Relaxed point defects in Ir2TaRe (Pmm2)

Each is one defect in a periodic cell, named by the atoms that it adds and removes. Nearby atoms may have rearranged, and its site needn't be the most stable one. Unless it was free, the lattice is the bulk crystal's, which may come from another functional.

One Ta vacancy (Ir24Re12Ta11), relaxed in r2SCAN:
47
Lattice="-8.3463 0 4.8315 -8.3463 0 -4.8315 0 -8.9319 -4.8315" pbc="T T T"
Ir -8.287 -6.683 -7.978
Re -6.955 -6.754 -5.691
Re -12.523 -6.686 -5.576
Re -9.749 -6.708 -5.572
Re -4.161 -6.708 -5.572
Ir -11.128 -4.466 -4.885
Ir -8.337 -4.488 -4.893
Ir -5.573 -4.488 -4.893
Ir -11.137 -6.725 -3.194
Ir -8.36 -6.715 -3.195
Ir -5.55 -6.715 -3.195
Ir -2.773 -6.725 -3.194
Ir -11.119 -2.206 -3.194
Ir -13.97 -6.683 -3.147
Ir -8.287 -2.249 -3.147
Ir -5.624 -2.249 -3.147
Ta -6.955 -4.616 -2.456
Ta -15.302 -4.316 -2.456
Ta -9.594 0 -2.475
Ta -4.316 0 -2.475
Ta -12.511 -4.5 -2.434
Ta -1.4 -4.5 -2.434
Ta -9.746 -4.432 -2.434
Ta -4.165 -4.432 -2.434
Ta -12.495 0 -2.419
Re -6.955 -2.178 -0.859
Re -9.734 -6.686 -0.745
Re -6.955 -6.703 -0.721
Re -15.302 -2.229 -0.721
Re -12.523 -2.246 -0.745
Re -9.749 -2.224 -0.74
Re -4.161 -2.224 -0.74
Re -1.388 -2.246 -0.745
Ir -11.128 -4.466 -0.053
Ir -8.337 -4.444 -0.062
Ir -5.573 -4.444 -0.062
Ir -13.925 0 -0.058
Ir -11.117 0 -0.078
Ir -8.318 0 -0.055
Ir -5.592 0 -0.055
Ir -2.793 0 -0.078
Ir -11.137 -2.206 1.637
Ir -8.36 -2.217 1.636
Ir -5.55 -2.217 1.636
Ta -9.762 0 2.413
Ta -6.955 0 2.398
Ir -8.332 0 4.773

One Re vacancy (Ir24Re11Ta12), relaxed in r2SCAN:
47
Lattice="-8.3463 0 4.8315 -8.3463 0 -4.8315 0 -8.9319 -4.8315" pbc="T T T"
Ir -8.308 -6.728 -8.029
Ta -9.747 -8.893 -7.27
Ta -6.955 -6.552 -5.674
Re -12.507 -6.702 -5.569
Re -9.808 -6.681 -5.581
Re -4.103 -6.681 -5.581
Ir -11.131 -8.931 -4.883
Ir -8.354 -8.917 -4.904
Ir -5.557 -8.917 -4.904
Ir -2.78 -8.931 -4.883
Ir -11.124 -4.449 -4.903
Ir -8.359 -4.423 -4.868
Ir -5.552 -4.423 -4.868
Ir -13.949 -6.728 -3.197
Ir -11.138 -6.668 -3.192
Ir -8.37 -6.674 -3.191
Ir -5.541 -6.674 -3.191
Ir -2.773 -6.668 -3.192
Ir -11.143 -2.254 -3.19
Ir -8.364 -2.234 -3.189
Ir -5.547 -2.234 -3.189
Ta -6.955 -8.766 -2.493
Ta -12.691 -4.483 -2.478
Ta -6.955 -4.463 -2.458
Ta -1.219 -4.483 -2.478
Ta -6.955 -0.151 -2.466
Ta -12.51 -8.893 -2.439
Ta -9.776 -4.454 -2.409
Ta -4.135 -4.454 -2.409
Ta -12.512 -0.028 -2.434
Re -15.302 -2.288 -0.865
Re -9.75 -6.702 -0.738
Re -6.955 -6.694 -0.745
Re -12.499 -2.223 -0.749
Re -9.731 -2.212 -0.743
Re -6.955 -2.219 -0.727
Re -4.18 -2.212 -0.743
Re -1.412 -2.223 -0.749
Ir -8.323 -4.453 -0.068
Ir -5.588 -4.453 -0.068
Ir -11.133 -4.449 -0.071
Ir -13.927 -0.034 -0.078
Ir -11.114 -2.254 1.642
Ir -8.285 -2.224 1.688
Ir -5.626 -2.224 1.688
Ta -9.745 -0.028 2.398
Ir -8.33 -0.034 4.754

One Ir vacancy (Ir23Re12Ta12), relaxed in r2SCAN:
47
Lattice="-8.3463 0 4.8315 -8.3463 0 -4.8315 0 -8.9319 -4.8315" pbc="T T T"
Ta -9.751 -8.862 -7.318
Ta -6.942 -8.862 -7.318
Re -12.452 -6.699 -5.574
Re -4.241 -6.699 -5.574
Re -9.828 -6.699 -5.54
Re -6.864 -6.699 -5.54
Ir -13.912 -8.919 -4.9
Ir -8.346 -8.904 -4.929
Ir -2.781 -8.919 -4.9
Ir -8.346 -4.494 -4.929
Ir -11.124 -4.447 -4.889
Ir -5.569 -4.447 -4.889
Ir -13.889 -6.699 -3.189
Ir -11.111 -6.699 -3.181
Ir -8.346 -6.699 -3.196
Ir -5.582 -6.699 -3.181
Ir -2.803 -6.699 -3.189
Ir -8.346 -2.264 -3.203
Ir -11.117 -2.212 -3.196
Ir -5.576 -2.212 -3.196
Ta -15.288 -4.536 -2.486
Ta -1.405 -4.536 -2.486
Ta -9.737 -8.93 -2.443
Ta -6.955 -8.93 -2.443
Ta -9.737 -4.468 -2.443
Ta -6.955 -4.468 -2.443
Ta -12.52 -4.44 -2.428
Ta -4.173 -4.44 -2.428
Ta -12.519 -0.026 -2.428
Ta -4.174 -0.026 -2.428
Re -15.304 -2.254 -0.766
Re -1.389 -2.254 -0.766
Re -9.735 -2.212 -0.766
Re -6.957 -2.212 -0.766
Re -9.651 -6.699 -0.701
Re -7.042 -6.699 -0.701
Re -12.519 -2.233 -0.748
Re -4.173 -2.233 -0.748
Ir -11.127 -4.479 -0.068
Ir -5.566 -4.479 -0.068
Ir -11.124 -0.019 -0.057
Ir -5.569 -0.019 -0.057
Ir -8.346 -4.456 -0.043
Ir -11.117 -2.254 1.636
Ir -5.576 -2.254 1.636
Ir -8.346 -2.202 1.629
Ir -8.346 -0.01 4.788
